Relaxed surfaces of Cu5Ge (R32)

Miller indices refer to the conventional cell with roughly a = 4.4 Å, c = 12.5 Å. A slab's termination, or an adsorbate's site, needn't be the most stable one. Unless it was free, the lattice is the bulk crystal's, which may come from another functional.

A (0001) slab (20 Cu and 4 Ge atoms), relaxed in PBEsol with the first 12 atoms held:
24
Lattice="4.444 0 0 -2.222 3.8486 0 0 0 28.721" pbc="T T F"
Ge 0 0 11.241
Cu 2.222 1.283 11.234
Cu 0 2.566 11.247
Cu 2.958 0.008 13.323
Cu 0.749 1.283 13.323
Cu 2.958 2.558 13.323
Cu 0 0 15.398
Cu 2.222 1.283 15.411
Ge 0 2.566 15.405
Cu 2.971 0 17.487
Cu 0.736 1.275 17.487
Cu -1.486 2.573 17.487
Ge 2.222 1.283 7.019
Cu 0 0 7.094
Cu 0 2.566 7.096
Cu 2.956 0.005 9.161
Cu 0.748 1.286 9.161
Cu 2.962 2.557 9.161
Cu 0 0 19.57
Ge 2.222 1.283 19.565
Cu 0 2.566 19.573
Cu 0.736 1.281 21.649
Cu -1.481 2.571 21.649
Cu 0.745 3.846 21.649

A (11-20) slab (25 Cu and 5 Ge atoms), relaxed in PBEsol with the first 12 atoms held:
30
Lattice="4.8912 0 0 0.8534 6.5532 0 0 0 23.7774" pbc="T T F"
Cu 0 0 10.041
Cu 3.541 2.191 10.028
Cu 2.203 4.362 10.028
Cu 1.778 1.096 11.514
Ge 0.427 3.277 11.514
Cu 3.967 5.458 11.514
Cu 4.222 1.086 12.25
Cu 2.872 3.277 12.263
Cu 1.522 5.467 12.25
Ge 2.446 0 13.736
Cu 1.094 2.181 13.736
Cu 4.65 4.372 13.736
Ge 0.427 3.277 7.097
Cu 1.753 1.082 7.17
Cu 3.992 5.471 7.17
Cu 4.21 1.109 7.781
Cu 2.872 3.277 7.783
Cu 1.534 5.445 7.781
Ge 2.446 0 9.296
Cu 1.091 2.198 9.325
Cu 4.653 4.355 9.325
Cu 0 0 14.441
Cu 3.549 2.194 14.416
Cu 2.196 4.359 14.416
Cu 1.782 1.077 16.005
Cu 3.962 5.476 16.005
Ge 0.427 3.277 16.132
Cu 4.228 1.089 16.535
Cu 2.872 3.277 16.529
Cu 1.517 5.464 16.535

A (11-23) slab (30 Cu and 6 Ge atoms), relaxed in PBEsol with the first 12 atoms held:
36
Lattice="4.8912 0 0 2.0189 7.4278 0 0 0 24.2755" pbc="T T F"
Cu 3.541 0.367 11.002
Cu 4.222 2.848 10.991
Cu 4.891 5.31 10.991
Cu 1.094 1.032 11.318
Cu 1.778 3.505 11.324
Ge 2.446 5.982 11.321
Cu 2.872 1.87 12.951
Cu 3.541 4.355 12.963
Cu 4.222 6.837 12.951
Cu 4.65 0.065 13.285
Ge 5.318 2.543 13.282
Cu 5.985 5.02 13.279
Cu 1.364 2.268 7.187
Cu 1.99 4.768 7.151
Ge 4.434 5.433 7.248
Cu 2.728 7.251 7.176
Cu 3.159 0.468 7.388
Cu 3.792 2.964 7.391
Cu 4.865 1.327 9.019
Cu 5.538 3.83 9.034
Cu 6.214 6.28 9.028
Ge 2.456 1.994 9.393
Cu 3.13 4.48 9.375
Cu 3.8 6.926 9.384
Cu 1.527 0.922 14.894
Cu 2.203 3.383 14.894
Cu 2.897 5.854 14.871
Cu 3.975 1.596 15.251
Cu 4.642 4.039 15.265
Ge 5.35 6.529 15.277
Cu 1.575 4.893 16.822
Cu 2.238 7.379 16.835
Cu 0.831 2.43 16.876
Cu 2.594 0.655 17.13
Cu 3.961 5.567 17.137
Ge 3.262 3.095 17.248

A (01-12) slab (25 Cu and 5 Ge atoms), relaxed in PBEsol:
30
Lattice="4.444 0 0 0 4.8912 0 0 0 29.4375" pbc="T T F"
Cu 0.763 0.723 7.321
Cu 0.196 3.193 7.26
Ge 2.409 2.435 7.937
Cu 2.988 4.849 8.135
Cu 4.4 1.777 9.351
Cu 0.752 4.218 9.362
Cu 2.184 1.137 10.306
Cu 2.916 3.535 10.35
Ge 4.384 0.423 11.471
Cu 0.713 2.866 11.474
Cu 2.922 2.206 12.541
Cu 2.17 4.656 12.516
Cu 0.702 1.521 13.634
Cu 4.394 3.974 13.64
Cu 2.924 0.853 14.719
Ge 2.175 3.299 14.719
Cu 0.702 0.186 15.804
Cu 4.394 2.624 15.798
Cu 2.17 1.942 16.922
Cu 2.922 4.392 16.896
Ge 4.384 1.284 17.967
Cu 0.713 3.732 17.964
Cu 2.184 0.57 19.131
Cu 2.916 3.063 19.088
Cu 0.752 2.38 20.076
Cu 4.4 4.821 20.087
Cu 2.988 1.749 21.302
Ge 2.409 4.163 21.5
Cu 0.763 0.984 22.116
Cu 0.196 3.405 22.178
